Relaxed crystal structures

ThPo (Pm-3m), relaxed in r2SCAN+rVV10:
{"group": "Pm-3m", "cell": {"a": 3.931}, "sites": [["Th", "1a", 0, 0, 0], ["Po", "1b", 0.5, 0.5, 0.5]]}

ThPo (P-6m2), relaxed in r2SCAN+rVV10:
{"group": "P-6m2", "cell": {"a": 4.103, "c": 4.58}, "sites": [["Th", "1a", 0, 0, 0], ["Po", "1d", "1/3", "2/3", 0.5]]}

ThPb (I41/amd), relaxed in r2SCAN+rVV10:
{"group": "I4_1/amd", "origin": 1, "cell": {"a": 4.664, "c": 11.117}, "sites": [["Th", "4a", 0, 0, 0], ["Pb", "4b", 0, 0, 0.5]]}

ThOs (Pm-3m), relaxed in r2SCAN+rVV10:
{"group": "Pm-3m", "cell": {"a": 3.549}, "sites": [["Th", "1a", 0, 0, 0], ["Os", "1b", 0.5, 0.5, 0.5]]}
